Relaxed point defects in IrEr2K3S6 (C2/m)

Each is one defect in a periodic cell, named by the atoms that it adds and removes. Nearby atoms may have rearranged, and its site needn't be the most stable one. Unless it was free, the lattice is the bulk crystal's, which may come from another functional.

One S vacancy (Er8Ir4K12S23, charge +2), relaxed in r2SCAN:
47
Lattice="-5.5625 -5.7759 7.3181 -5.5625 5.7759 7.3181 -7.7508 -5.7759 -7.2908" pbc="T T T"
K -8.854 -3.77 -3.682
S -11.059 -7.447 -1.438
S -7.981 -5.769 -1.384
S -11.058 -4.097 -1.44
S -7.676 -1.724 -1.29
Er -10.085 -2.171 -0.117
Ir -10.009 -5.771 0.02
Er -6.629 -3.883 0.02
Er -3.311 -1.915 0.028
Ir -13.275 0.004 0.041
S -12.222 -9.774 1.395
S -8.967 -7.528 1.435
S -12.04 -5.772 1.432
S -8.966 -4.015 1.435
S -12.224 -1.768 1.397
S -5.654 -1.744 1.383
S -2.013 0.005 1.423
K -14.417 -1.994 3.638
K -4.456 0.002 3.576
K -11.139 -7.764 3.679
K -14.42 -5.771 3.714
K -7.73 -5.776 3.67
K -11.137 -3.779 3.678
K -4.433 -3.805 3.691
K -7.759 -2.073 3.712
K -7.759 2.077 3.707
K -11.281 0.007 3.777
S -10.121 -5.771 5.862
S -9.902 -1.768 5.924
S -6.885 0.004 5.868
S -9.901 1.777 5.923
S -16.756 -5.77 6.048
S -13.236 -4.039 6.026
S -6.562 -4.016 5.952
S -6.563 4.022 5.954
Ir -12.023 -5.77 7.212
Er -15.643 -3.596 7.202
Er -8.873 -3.852 7.346
Er -12.192 -1.882 7.34
Er -5.643 -1.879 7.333
Ir -8.893 0.005 7.322
Er -5.641 1.886 7.333
S -11.214 -4.021 8.7
S -7.893 -1.757 8.741
S -7.892 1.767 8.74
S -10.91 0.006 8.761
K -10 -1.962 11.008

One S vacancy (Er8Ir4K12S23, charge -2), loosely relaxed in r2SCAN:
47
Lattice="-5.5625 -5.7759 7.3181 -5.5625 5.7759 7.3181 -7.7508 -5.7759 -7.2908" pbc="T T T"
K -8.594 -4.11 -3.543
S -4.723 -3.547 -1.805
S -10.992 -4.005 -1.389
S -11.055 -7.584 -1.266
S -7.927 -5.879 -1.307
S -7.775 -1.69 -1.35
Er -3.347 -1.917 -0.167
Er -6.613 -3.819 -0.076
Ir -10 -5.78 0.031
Er -10.079 -1.906 0.019
Ir -13.172 0.078 0.147
S -12.081 -5.67 1.345
S -9.017 -7.575 1.42
S -8.951 -3.996 1.396
S -5.629 -1.754 1.383
S -1.985 -0.114 1.394
S -12.312 -1.771 1.476
S -8.73 -0.032 1.461
K -11.269 -7.335 3.647
K -11.097 -3.725 3.649
K -4.453 -3.75 3.648
K -7.899 1.922 3.636
K -14.527 -5.725 3.666
K -7.743 -5.748 3.672
K -14.48 -2.05 3.691
K -7.741 -2.078 3.658
K -11.044 -0.001 3.677
K -4.419 -0.006 3.676
S -6.723 3.799 5.654
S -6.928 -0.051 5.831
S -16.84 -5.72 5.95
S -13.223 -3.978 5.937
S -9.87 -1.861 5.899
S -10.179 -5.619 5.982
S -6.48 -3.996 6.031
Er -5.675 2.03 7.227
Er -15.453 -3.899 7.292
Er -5.762 -1.757 7.32
Ir -12.238 -5.74 7.354
Er -12.065 -1.892 7.393
Ir -8.783 -0.298 7.354
Er -8.745 -3.741 7.472
S -7.935 1.699 8.597
S -10.848 0.015 8.725
S -11.182 -4.002 8.781
S -7.459 -2.214 9.193
K -9.945 -1.979 10.968

One S vacancy (Er8Ir4K12S23, charge +1, atomic moments summing to 0.7 μB), relaxed in r2SCAN:
47
Lattice="-5.5625 -5.7759 7.3181 -5.5625 5.7759 7.3181 -7.7508 -5.7759 -7.2908" pbc="T T T"
K -8.859 -3.769 -3.68
S -11.046 -7.463 -1.421
S -7.974 -5.771 -1.382
S -11.046 -4.081 -1.421
S -7.685 -1.739 -1.299
Er -10.049 -2.141 -0.108
Ir -10.001 -5.771 0.023
Er -6.633 -3.862 0.024
Er -3.364 -1.868 -0.008
Ir -13.27 0.005 0.044
S -12.218 -9.773 1.403
S -8.964 -7.529 1.44
S -12.04 -5.772 1.425
S -8.963 -4.015 1.441
S -12.218 -1.769 1.404
S -5.648 -1.773 1.417
S -2.02 0.004 1.413
K -14.421 -1.996 3.639
K -4.457 0.002 3.586
K -11.141 -7.74 3.694
K -14.423 -5.773 3.708
K -7.705 -5.776 3.686
K -11.139 -3.799 3.694
K -4.435 -3.794 3.676
K -7.77 -2.052 3.691
K -7.768 2.062 3.689
K -11.286 0.006 3.787
S -10.046 -5.771 5.786
S -9.904 -1.768 5.923
S -6.877 0.004 5.867
S -9.903 1.778 5.922
S -16.757 -5.771 6.038
S -13.247 -4.027 6.018
S -6.547 -3.996 5.951
S -6.547 4.004 5.953
Er -15.61 -3.626 7.21
Ir -12.085 -5.771 7.289
Er -8.925 -3.899 7.309
Er -12.196 -1.905 7.343
Er -5.651 -1.891 7.335
Ir -8.891 0.005 7.317
Er -5.651 1.899 7.335
S -11.208 -3.994 8.736
S -7.9 -1.772 8.727
S -7.899 1.782 8.727
S -10.908 0.005 8.75
K -9.999 -1.972 10.995

One Er vacancy (Er7Ir4K12S24, charge -3), relaxed in r2SCAN:
47
Lattice="-5.5625 -5.7759 7.3181 -5.5625 5.7759 7.3181 -7.7508 -5.7759 -7.2908" pbc="T T T"
K -8.871 -3.709 -3.722
S -10.876 -7.473 -1.424
S -7.873 -5.759 -1.448
S -10.963 -3.998 -1.398
S -7.692 -1.774 -1.398
Ir -9.907 -5.734 0.012
Er -6.653 -3.854 0.006
Er -10.014 -1.895 0.031
Er -3.292 -1.891 -0.021
Ir -6.652 -0.005 0.007
S -8.955 -7.541 1.406
S -8.92 -3.934 1.445
S -12.308 -1.86 1.394
S -5.612 -1.776 1.41
S -8.698 0.031 1.401
S -2.02 -0.015 1.438
S -12.293 -9.897 1.471
S -11.881 -5.715 1.484
K -11.173 -7.802 3.59
K -14.328 -5.794 3.578
K -7.794 2.024 3.622
K -7.819 -5.82 3.677
K -11.071 -3.749 3.71
K -4.432 -3.711 3.736
K -14.377 -2.001 3.658
K -7.697 -2.028 3.737
K -11.052 -0.047 3.654
K -4.545 -0.018 3.755
S -6.988 0.057 5.846
S -16.851 -5.793 5.894
S -10.171 -5.745 5.928
S -6.573 -4.121 5.859
S -9.913 -1.764 5.925
S -9.949 1.841 5.886
S -6.561 3.918 5.933
S -13.271 -4.025 5.966
Er -15.746 -3.768 7.323
Er -8.682 -3.767 7.324
Er -12.215 -1.931 7.325
Ir -8.962 0.043 7.32
Er -5.561 1.676 7.309
Ir -5.559 5.722 7.311
S -11.158 -4.024 8.682
S -7.905 1.779 8.726
S -7.991 -1.697 8.754
S -10.995 0.017 8.779
K -10.054 -2.006 10.991

One Er vacancy (Er7Ir4K12S24, charge -2, atomic moments summing to 0.8 μB), relaxed in r2SCAN:
47
Lattice="-5.5625 -5.7759 7.3181 -5.5625 5.7759 7.3181 -7.7508 -5.7759 -7.2908" pbc="T T T"
K -8.875 -3.708 -3.713
S -10.894 -7.479 -1.4
S -7.895 -5.754 -1.434
S -10.975 -4 -1.394
S -7.688 -1.771 -1.398
Ir -9.949 -5.758 0.012
Er -6.652 -3.844 0.005
Er -10 -1.898 0.023
Er -3.306 -1.895 -0.012
S -12.3 -9.896 1.445
S -8.961 -7.545 1.409
S -8.928 -3.954 1.429
S -12.309 -1.841 1.391
S -5.618 -1.771 1.41
S -8.696 0.022 1.407
S -2.022 -0.009 1.435
S -11.891 -5.729 1.465
K -11.165 -7.799 3.602
K -14.328 -5.793 3.582
K -7.794 2.017 3.63
K -7.811 -5.813 3.677
K -11.072 -3.758 3.7
K -4.425 -3.711 3.724
K -14.389 -1.997 3.67
K -7.707 -2.026 3.727
K -11.059 -0.04 3.655
K -4.544 -0.016 3.752
S -16.844 -5.787 5.897
S -10.174 -5.752 5.924
S -6.564 -4.12 5.884
S -9.908 -1.768 5.922
S -6.978 0.045 5.864
S -9.941 1.825 5.899
S -6.559 3.935 5.94
S -13.261 -4.019 5.957
Ir -12.216 -5.78 7.324
Er -15.698 -3.785 7.32
Er -8.729 -3.782 7.33
Er -12.215 -1.925 7.326
Ir -8.922 0.021 7.317
Er -5.562 1.709 7.309
Ir -5.558 5.76 7.311
S -11.169 -4.02 8.689
S -7.974 -1.701 8.732
S -7.894 1.776 8.723
S -10.974 0.023 8.765
K -10.044 -1.999 10.978

One Ir vacancy (Er8Ir3K12S24, charge -3), relaxed in r2SCAN:
47
Lattice="-5.5625 -5.7759 7.3181 -5.5625 5.7759 7.3181 -7.7508 -5.7759 -7.2908" pbc="T T T"
K -8.863 -3.785 -3.703
S -11.005 -7.537 -1.411
S -7.961 -5.776 -1.431
S -11.004 -4.017 -1.412
S -7.617 -1.808 -1.388
Ir -9.987 -5.776 -0.008
Er -6.66 -3.87 0.011
Er -10.038 -1.896 -0.017
Er -3.282 -1.892 0.041
S -8.934 -7.516 1.391
S -12.01 -5.777 1.407
S -8.934 -4.037 1.392
S -5.703 -1.809 1.41
S -8.707 0 1.39
S -12.123 -9.531 1.57
S -12.126 -2.021 1.572
S -2.402 0 1.645
K -14.233 -5.774 3.635
K -14.426 -1.988 3.616
K -7.886 -1.926 3.645
K -11.175 0.002 3.624
K -7.887 1.927 3.646
K -10.994 -7.705 3.696
K -7.708 -5.778 3.718
K -10.996 -3.851 3.696
K -4.454 -3.788 3.726
K -4.647 -0.002 3.706
S -16.476 -5.776 5.698
S -6.756 -3.754 5.771
S -6.756 3.753 5.771
S -13.178 -3.966 5.931
S -9.945 -1.74 5.949
S -6.87 0 5.935
S -9.946 1.74 5.95
S -10.175 -5.775 5.951
Ir -12.222 -5.775 7.33
Er -15.596 -3.883 7.3
Er -5.562 -1.973 7.317
Er -12.221 -1.904 7.33
Ir -8.893 0 7.349
Er -5.565 1.971 7.316
Er -8.844 -3.881 7.36
S -11.265 -3.966 8.729
S -7.876 -1.76 8.752
S -10.92 0.001 8.773
S -7.876 1.761 8.752
K -10.017 -1.99 11.044

One interstitial S atom (Er8Ir4K12S25, charge -2), loosely relaxed in r2SCAN:
49
Lattice="-5.5625 -5.7759 7.3181 -5.5625 5.7759 7.3181 -7.7508 -5.7759 -7.2908" pbc="T T T"
K -8.84 -3.741 -3.672
S -10.967 -7.618 -1.492
S -10.966 -3.938 -1.491
S -7.985 -5.779 -1.404
S -7.667 -1.814 -1.294
Ir -10.082 -5.778 -0.05
Er -3.339 -2.009 0.031
Er -10.017 -1.887 -0.017
Ir -6.766 -0.002 0.132
Er -6.686 -4.036 0.225
S -12.333 -9.777 1.357
S -9.238 -7.603 1.368
S -12.079 -5.777 1.388
S -9.237 -3.954 1.368
S -12.333 -1.779 1.357
S -5.662 -1.812 1.43
S -2.027 -0.002 1.397
S -8.831 -0.002 1.518
S -6.864 -5.78 2.188
K -4.605 -3.945 3.545
K -4.253 -0.001 3.527
K -7.758 -2.08 3.598
K -14.403 -2.039 3.644
K -7.759 2.076 3.597
K -11.214 -7.839 3.69
K -14.428 -5.778 3.736
K -11.215 -3.716 3.689
K -11.134 -0.002 3.665
K -8.473 -5.774 4.238
S -6.444 -0.003 5.503
S -9.795 -1.784 5.829
S -9.794 1.779 5.828
S -16.89 -5.778 5.853
S -6.639 -4.012 5.918
S -6.641 4.01 5.916
S -13.23 -3.967 6.023
S -10.409 -5.778 6.13
Ir -8.465 -0.001 7.025
Er -5.54 -1.863 7.161
Er -5.542 1.861 7.159
Ir -5.598 -5.778 7.291
Er -15.579 -3.894 7.301
Er -8.9 -3.771 7.35
Er -12.249 -1.746 7.543
S -10.335 -0.003 8.296
S -11.223 -3.968 8.748
S -7.729 -1.745 8.652
S -7.73 1.742 8.651
K -10.165 -1.835 10.864

One interstitial S atom (Er8Ir4K12S25, charge -1, atomic moments summing to 0.8 μB), loosely relaxed in r2SCAN:
49
Lattice="-5.5625 -5.7759 7.3181 -5.5625 5.7759 7.3181 -7.7508 -5.7759 -7.2908" pbc="T T T"
K -8.866 -3.751 -3.663
S -10.985 -7.601 -1.45
S -10.985 -3.954 -1.451
S -8.017 -5.779 -1.405
S -7.692 -1.806 -1.305
Ir -10.08 -5.777 -0.02
Er -3.333 -1.972 0.006
Er -10.04 -1.889 0.01
Ir -6.752 -0.003 0.106
Er -6.763 -3.967 0.164
S -12.337 -9.778 1.389
S -9.188 -7.573 1.402
S -12.084 -5.776 1.417
S -9.187 -3.981 1.403
S -12.337 -1.778 1.389
S -5.657 -1.815 1.41
S -2.031 -0.002 1.4
S -8.806 -0.001 1.501
S -6.572 -5.784 2.245
K -4.295 -0.003 3.549
K -4.528 -3.862 3.596
K -7.736 -2.065 3.597
K -7.735 2.068 3.596
K -11.216 -7.848 3.697
K -14.419 -5.779 3.723
K -11.22 -3.707 3.697
K -14.431 -2.029 3.656
K -11.118 -0.002 3.681
K -8.479 -5.771 4.084
S -6.498 -0.001 5.579
S -9.768 -1.807 5.805
S -9.766 1.8 5.804
S -16.877 -5.778 5.869
S -6.624 -4.029 5.911
S -6.626 4.027 5.909
S -13.254 -3.976 6.013
S -10.383 -5.779 6.078
Ir -8.495 -0.002 7.042
Er -5.552 -1.887 7.207
Er -5.553 1.886 7.205
Ir -5.588 -5.778 7.296
Er -15.603 -3.89 7.328
Er -8.894 -3.809 7.326
Er -12.323 -1.816 7.481
S -10.506 -0.002 8.063
S -11.219 -3.968 8.728
S -7.777 -1.755 8.665
S -7.777 1.75 8.665
K -10.089 -1.921 10.913

One interstitial K atom (Er8Ir4K13S24, charge +1), relaxed in r2SCAN:
49
Lattice="-5.5625 -5.7759 7.3181 -5.5625 5.7759 7.3181 -7.7508 -5.7759 -7.2908" pbc="T T T"
K -8.934 -3.806 -3.65
S -10.993 -7.54 -1.362
S -7.939 -5.778 -1.416
S -10.993 -4.016 -1.362
S -7.698 -1.757 -1.352
Ir -9.969 -5.778 0.009
Er -6.637 -3.853 -0.002
Er -10.018 -1.882 -0.004
Er -3.332 -1.923 0.026
Ir -6.739 -0.001 0.103
S -12.356 -9.814 1.372
S -8.942 -7.598 1.376
S -12.03 -5.777 1.427
S -8.941 -3.955 1.374
S -5.668 -1.79 1.439
S -12.357 -1.738 1.372
S -2.045 -0.002 1.411
S -8.795 -0.002 1.488
K -9.853 -5.774 3.343
K -7.008 -5.779 3.596
K -11.092 0.002 3.648
K -11.344 -8.222 3.709
K -14.434 -5.776 3.685
K -4.37 -3.681 3.659
K -11.346 -3.326 3.708
K -14.496 -1.976 3.668
K -7.776 -1.983 3.664
K -4.479 -0.001 3.668
K -7.777 1.98 3.664
S -16.892 -5.777 5.87
S -6.616 -3.979 5.905
S -9.882 -1.767 5.918
S -6.809 -0.002 5.855
S -9.882 1.763 5.918
S -6.616 3.976 5.906
S -13.26 -4.022 5.967
S -10.311 -5.777 6.1
Ir -5.608 -5.777 7.269
Er -15.58 -3.897 7.314
Er -8.893 -3.855 7.345
Er -12.2 -1.925 7.317
Er -5.58 -1.91 7.293
Ir -8.831 -0.002 7.281
Er -5.58 1.907 7.292
S -7.854 -1.765 8.709
S -10.802 -0.002 8.662
S -7.854 1.762 8.708
S -11.23 -3.988 8.757
K -9.932 -2.1 10.978

One interstitial Er atom (Er9Ir4K12S24, charge +3), loosely relaxed in r2SCAN:
49
Lattice="-5.5625 -5.7759 7.3181 -5.5625 5.7759 7.3181 -7.7508 -5.7759 -7.2908" pbc="T T T"
K -8.989 -3.864 -3.658
S -10.986 -7.499 -1.276
S -7.977 -5.777 -1.322
S -10.986 -4.055 -1.277
S -7.747 -1.807 -1.322
Er -3.328 -1.929 -0.054
Er -6.571 -3.864 0.022
Er -10.066 -1.86 0.003
Ir -9.967 -5.777 0.082
S -5.613 -1.745 1.338
S -2.087 -0.002 1.32
S -12.358 -9.835 1.409
S -12.358 -1.72 1.408
S -8.638 -0.002 1.385
S -8.946 -7.581 1.536
S -8.944 -3.973 1.536
S -12.048 -5.777 1.569
Er -9.976 -5.776 2.965
K -4.356 -3.639 3.643
K -10.97 -0.002 3.588
K -14.503 -5.776 3.728
K -6.962 -5.777 3.72
K -14.55 -1.916 3.661
K -7.701 -1.94 3.683
K -4.479 -0.002 3.664
K -7.704 1.938 3.683
K -11.453 -8.352 3.833
K -11.454 -3.201 3.833
S -10.256 -5.777 5.629
S -16.893 -5.778 5.879
S -6.552 -3.951 5.916
S -9.883 -1.729 5.914
S -6.799 -0.002 5.926
S -9.884 1.728 5.913
S -6.553 3.948 5.915
S -13.309 -3.972 5.998
Ir -12.24 -5.778 7.272
Ir -5.596 -5.778 7.271
Er -15.629 -3.919 7.321
Er -8.892 -3.85 7.264
Er -12.134 -1.913 7.343
Er -5.621 -1.95 7.328
Ir -8.848 0 7.309
Er -5.622 1.947 7.326
S -11.177 -4.034 8.657
S -7.887 -1.792 8.699
S -10.814 0 8.721
S -7.886 1.791 8.7
K -9.921 -2.14 10.962

One interstitial Er atom (Er9Ir4K12S24, charge +2, atomic moments summing to 0.8 μB), loosely relaxed in r2SCAN:
49
Lattice="-5.5625 -5.7759 7.3181 -5.5625 5.7759 7.3181 -7.7508 -5.7759 -7.2908" pbc="T T T"
K -8.971 -3.846 -3.652
S -7.639 -5.777 -1.581
S -10.967 -7.469 -1.251
S -10.966 -4.086 -1.252
S -7.758 -1.805 -1.335
Ir -9.724 -5.777 -0.095
Er -3.328 -1.901 -0.081
Er -6.561 -3.89 -0.023
Er -10.051 -1.884 0.018
Ir -0.015 -0.001 0
Er -13.379 -7.68 0.128
Er -13.379 -3.875 0.127
S -5.6 -1.737 1.302
S -2.084 -0.001 1.344
S -12.331 -9.816 1.439
S -12.331 -1.738 1.44
S -8.595 -0.002 1.372
S -8.868 -7.593 1.491
S -8.866 -3.962 1.49
S -12.56 -5.777 1.94
Er -10.207 -5.776 2.64
K -10.889 -0.002 3.584
K -4.41 -3.649 3.657
K -7.665 -1.964 3.674
K -14.535 -1.933 3.667
K -4.463 -0.002 3.657
K -7.664 1.962 3.674
K -14.777 -5.778 3.845
K -7.185 -5.776 3.763
K -11.416 -8.327 3.882
K -11.42 -3.227 3.884
S -10.17 -5.778 5.503
S -16.911 -5.777 5.94
S -9.818 -1.744 5.911
S -6.806 -0.002 5.95
S -9.817 1.742 5.911
S -13.32 -3.974 5.985
S -6.504 -3.94 5.958
S -6.504 3.938 5.958
Ir -12.226 -5.778 7.234
Er -8.891 -3.877 7.236
Er -15.613 -3.894 7.337
Er -12.124 -1.887 7.296
Ir -8.858 -0.001 7.333
S -11.162 -4.041 8.62
S -7.948 -1.832 8.71
S -7.948 1.83 8.711
S -10.856 0 8.751
K -9.971 -2.127 10.975

One interstitial Ir atom (Er8Ir5K12S24, charge +3), relaxed in r2SCAN:
49
Lattice="-5.5625 -5.7759 7.3181 -5.5625 5.7759 7.3181 -7.7508 -5.7759 -7.2908" pbc="T T T"
Ir -7.739 -5.761 -7.22
K -8.914 -3.683 -3.693
S -8.023 -5.578 -1.527
S -10.959 -7.564 -1.337
S -10.99 -4.052 -1.253
S -7.656 -1.731 -1.277
Ir -9.889 -5.827 0.036
Er -6.668 -3.796 0.038
Er -3.32 -1.897 0.042
Er -13.283 -7.683 0.074
Er -13.324 -3.862 0.12
Er -9.999 -1.919 0.122
S -8.907 -4.036 1.442
S -5.622 -1.702 1.422
S -12.287 -9.74 1.472
S -8.861 -7.375 1.475
S -11.93 -5.823 1.457
S -12.31 -1.767 1.507
S -8.675 0.041 1.463
S -2.055 0.021 1.455
K -14.449 -5.861 3.636
K -11.057 -3.858 3.591
K -14.571 -2.024 3.578
K -7.665 -1.992 3.649
K -11.008 0.085 3.584
K -4.445 -3.787 3.738
K -4.421 0.006 3.74
K -11.117 -7.794 3.751
K -7.855 -5.691 3.916
K -7.835 1.916 3.92
S -13.332 -4.127 5.83
S -9.763 -1.802 5.804
S -10.211 -5.748 5.948
S -16.85 -5.783 6.007
S -6.536 -4.002 6
S -6.891 -0.004 6.023
S -9.966 1.759 5.995
S -6.551 4.006 6.01
Er -12.247 -1.881 6.395
Ir -12.219 -5.699 7.349
Er -15.594 -3.914 7.345
Er -8.818 -3.873 7.313
Ir -8.987 -0.048 7.338
S -7.925 -1.793 8.708
S -7.962 1.712 8.729
S -11.395 -4.033 8.8
S -10.819 -0.172 8.817
Ir -12.202 -1.941 8.895
K -9.875 -2.076 11.229

One interstitial Ir atom (Er8Ir5K12S24, charge +2, atomic moments summing to 0.8 μB), loosely relaxed in r2SCAN:
49
Lattice="-5.5625 -5.7759 7.3181 -5.5625 5.7759 7.3181 -7.7508 -5.7759 -7.2908" pbc="T T T"
Ir -7.752 -5.764 -7.219
K -8.92 -3.685 -3.698
S -8.025 -5.585 -1.541
S -10.952 -7.56 -1.316
S -10.995 -4.035 -1.275
S -7.671 -1.765 -1.316
Ir -9.878 -5.799 0.047
Er -6.678 -3.828 0.033
Er -3.333 -1.908 0.041
Er -13.299 -7.692 0.073
Er -13.314 -3.869 0.108
Er -9.989 -1.918 0.099
S -8.828 -7.46 1.432
S -5.627 -1.734 1.425
S -12.286 -9.744 1.471
S -11.931 -5.821 1.46
S -8.917 -4.019 1.453
S -12.307 -1.773 1.499
S -8.675 0.013 1.471
S -2.074 0.024 1.452
K -14.454 -5.861 3.638
K -11.062 -3.851 3.603
K -14.56 -2.015 3.584
K -11.011 0.077 3.591
K -11.094 -7.793 3.732
K -7.674 -2.007 3.656
K -4.428 -0.008 3.746
K -4.44 -3.762 3.762
K -7.855 -5.714 3.872
K -7.826 1.928 3.893
S -13.325 -4.15 5.834
S -9.786 -1.784 5.811
S -10.208 -5.764 5.942
S -16.849 -5.769 6.019
S -6.571 -4.004 6.004
S -6.872 -0.007 6
S -9.957 1.77 5.985
S -6.558 4.005 6.01
Er -12.273 -1.893 6.445
Ir -12.222 -5.748 7.346
Er -8.878 -3.863 7.33
Ir -8.957 -0.027 7.337
Er -15.56 -3.897 7.369
S -7.933 -1.786 8.713
S -7.936 1.725 8.736
S -11.388 -4.071 8.812
S -10.862 -0.008 8.834
Ir -12.102 -1.925 8.924
K -9.879 -2.03 11.227

S in place of one K atom (Er8Ir4K11S25, charge -1), relaxed in r2SCAN:
48
Lattice="-5.5625 -5.7759 7.3181 -5.5625 5.7759 7.3181 -7.7508 -5.7759 -7.2908" pbc="T T T"
Ir -7.778 -5.775 -7.241
K -8.818 -3.944 -3.526
S -7.83 -5.833 -1.441
S -10.968 -3.978 -1.358
S -11.02 -7.521 -1.294
S -7.706 -1.717 -1.316
Ir -9.895 -5.74 0.001
Er -6.689 -3.85 -0.005
Er -9.968 -1.882 0.047
Er -3.358 -1.931 -0.012
Ir -6.649 0.005 0.075
Er -13.357 -7.637 0.253
S -11.856 -5.703 1.32
S -5.623 -1.793 1.438
S -12.305 -9.814 1.468
S -8.968 -7.522 1.46
S -8.95 -3.964 1.45
S -12.326 -1.773 1.464
S -8.663 0.019 1.501
S -2.092 -0.006 1.46
S -14.573 -6.95 2.646
K -11.331 -7.681 3.634
K -7.758 -5.746 3.688
K -11.244 -3.831 3.665
K -4.334 -3.842 3.722
K -14.469 -2.173 3.725
K -7.741 -2.019 3.713
K -11.054 -0.027 3.691
K -4.461 -0.014 3.716
K -7.759 2.07 3.694
S -9.993 1.908 5.82
S -10.229 -5.792 5.877
S -6.891 0.037 5.929
S -6.569 4.026 5.915
S -16.887 -5.754 6.045
S -13.251 -4.024 6.008
S -6.563 -3.966 5.991
S -9.913 -1.792 5.956
Ir -8.989 0.141 7.247
Er -8.95 -4.008 7.275
Er -5.567 1.949 7.322
Er -15.548 -3.846 7.378
Er -12.23 -1.927 7.369
S -8.177 -1.64 8.458
S -7.913 1.818 8.655
S -11.171 -3.99 8.788
S -10.971 0.061 8.756
K -9.809 -1.904 11.046

S in place of one K atom (Er8Ir4K11S25, charge -3), loosely relaxed in r2SCAN:
48
Lattice="-5.5625 -5.7759 7.3181 -5.5625 5.7759 7.3181 -7.7508 -5.7759 -7.2908" pbc="T T T"
K -8.835 -3.503 -3.652
S -10.974 -7.595 -1.452
S -7.907 -5.788 -1.482
S -10.974 -3.994 -1.45
S -7.341 -1.856 -1.296
Er -9.891 -1.728 -0.382
Ir -9.97 -5.794 -0.08
Er -6.636 -3.93 0.044
Er -3.319 -1.888 0.088
Ir -6.512 -0.013 0.076
Ir -0.311 -0.013 0.142
S -9.026 -7.621 1.299
S -11.987 -5.791 1.274
S -9.026 -3.968 1.299
S -8.651 -0.016 1.346
S -12.349 -9.806 1.388
S -12.348 -1.774 1.386
S -5.629 -1.868 1.503
S -2.326 -0.007 1.709
K -11.195 -3.881 3.549
K -11.192 -7.689 3.556
K -7.797 -5.792 3.581
K -7.845 -2.059 3.628
K -11.124 -0.012 3.625
K -7.845 2.028 3.627
K -4.221 -3.952 3.681
K -14.399 -2.259 3.661
K -4.558 -0.015 3.721
S -15.077 -5.805 4.792
S -6.871 -0.013 5.82
S -10.097 -5.786 5.917
S -6.688 -4.022 5.893
S -9.914 -1.794 5.921
S -9.913 1.774 5.922
S -6.689 3.995 5.896
S -12.909 -3.951 6.011
S -17.334 -5.793 6.154
Er -15.449 -4.089 6.931
Er -5.554 -1.977 7.266
Ir -8.864 -0.011 7.256
Er -5.562 1.946 7.265
Er -8.88 -3.903 7.404
Er -12.205 -1.877 7.361
S -7.816 -1.76 8.628
S -7.817 1.741 8.632
S -11.192 -3.932 8.82
S -10.856 -0.015 8.779
K -9.79 -1.864 11

S in place of one K atom (Er8Ir4K11S25, charge -2, atomic moments summing to 0.9 μB), loosely relaxed in r2SCAN:
48
Lattice="-5.5625 -5.7759 7.3181 -5.5625 5.7759 7.3181 -7.7508 -5.7759 -7.2908" pbc="T T T"
Ir -7.765 -5.774 -7.232
K -8.799 -3.942 -3.505
S -7.81 -5.811 -1.414
S -10.97 -3.972 -1.351
S -11.029 -7.527 -1.302
S -7.709 -1.72 -1.316
Ir -9.9 -5.747 -0.005
Er -6.642 -3.841 0.008
Er -13.34 -3.817 0.079
Er -3.306 -1.989 0.058
Er -9.959 -1.894 0.057
Ir -6.648 -0.008 0.083
Er -13.418 -7.639 0.224
S -11.874 -5.739 1.29
S -8.948 -7.523 1.445
S -8.951 -3.973 1.445
S -12.301 -9.805 1.471
S -5.611 -1.794 1.462
S -12.279 -1.748 1.478
S -8.661 0.022 1.507
S -2.082 0.03 1.476
S -14.647 -7.013 2.575
K -11.348 -7.682 3.616
K -7.776 -5.746 3.692
K -11.315 -3.941 3.651
K -4.311 -3.848 3.719
K -7.747 -2.019 3.728
K -11.009 -0.03 3.725
K -4.465 -0.005 3.735
K -7.758 2.09 3.693
K -14.393 -2.051 3.781
S -10.025 -2.074 5.784
S -10.013 1.998 5.789
S -10.224 -5.872 5.893
S -6.91 0.094 5.916
S -6.557 4.026 5.927
S -16.881 -5.761 6.048
S -13.277 -4.05 6.018
S -6.561 -3.984 5.983
Er -8.981 -4.041 7.238
Ir -9.034 0.292 7.242
Er -12.172 -1.937 7.329
Er -15.551 -3.833 7.38
S -8.258 -1.589 8.33
S -11.173 -4.002 8.792
S -10.985 0.075 8.76
S -7.749 1.973 8.861
K -9.794 -1.906 11.016

S in place of one Er atom (Er7Ir4K12S25, charge -1), relaxed in r2SCAN:
48
Lattice="-5.5625 -5.7759 7.3181 -5.5625 5.7759 7.3181 -7.7508 -5.7759 -7.2908" pbc="T T T"
K -8.781 -3.763 -3.761
S -10.914 -7.502 -1.391
S -7.91 -5.725 -1.424
S -10.944 -3.974 -1.43
S -7.672 -1.727 -1.37
Ir -9.958 -5.735 0.008
Er -6.688 -3.814 0.028
Er -3.287 -1.99 -0.022
Er -10.031 -1.874 0.027
Ir -13.271 -0.049 0.111
S -8.976 -7.469 1.431
S -11.971 -5.756 1.431
S -8.959 -3.929 1.448
S -12.313 -1.908 1.398
S -5.584 -1.765 1.417
S -8.623 0.04 1.356
S -2.046 -0.025 1.437
S -12.05 -10.125 1.608
K -11.196 -7.818 3.572
K -14.354 -5.771 3.638
K -11.126 -3.806 3.648
K -7.913 2.155 3.585
K -7.742 -5.693 3.705
K -4.431 -3.66 3.75
K -14.39 -1.976 3.679
K -7.757 -1.932 3.671
K -10.971 -0.182 3.774
K -4.565 -0.025 3.793
S -7.071 0.211 5.714
S -10.144 -5.826 5.829
S -16.858 -5.758 5.902
S -10.022 1.86 5.867
S -6.558 4.013 5.924
S -13.216 -3.998 5.976
S -9.909 -1.85 5.971
S -6.489 -3.964 6.287
Ir -8.961 0.075 7.231
Er -5.543 1.724 7.244
Ir -12.163 -5.761 7.326
Er -9.07 -4.018 7.345
Er -15.641 -3.773 7.337
Er -12.271 -1.854 7.334
S -6.18 -2.273 7.634
S -7.972 -1.638 8.466
S -7.88 1.747 8.698
S -11.236 -3.979 8.788
S -10.95 0.027 8.789
K -9.989 -2.022 11.003
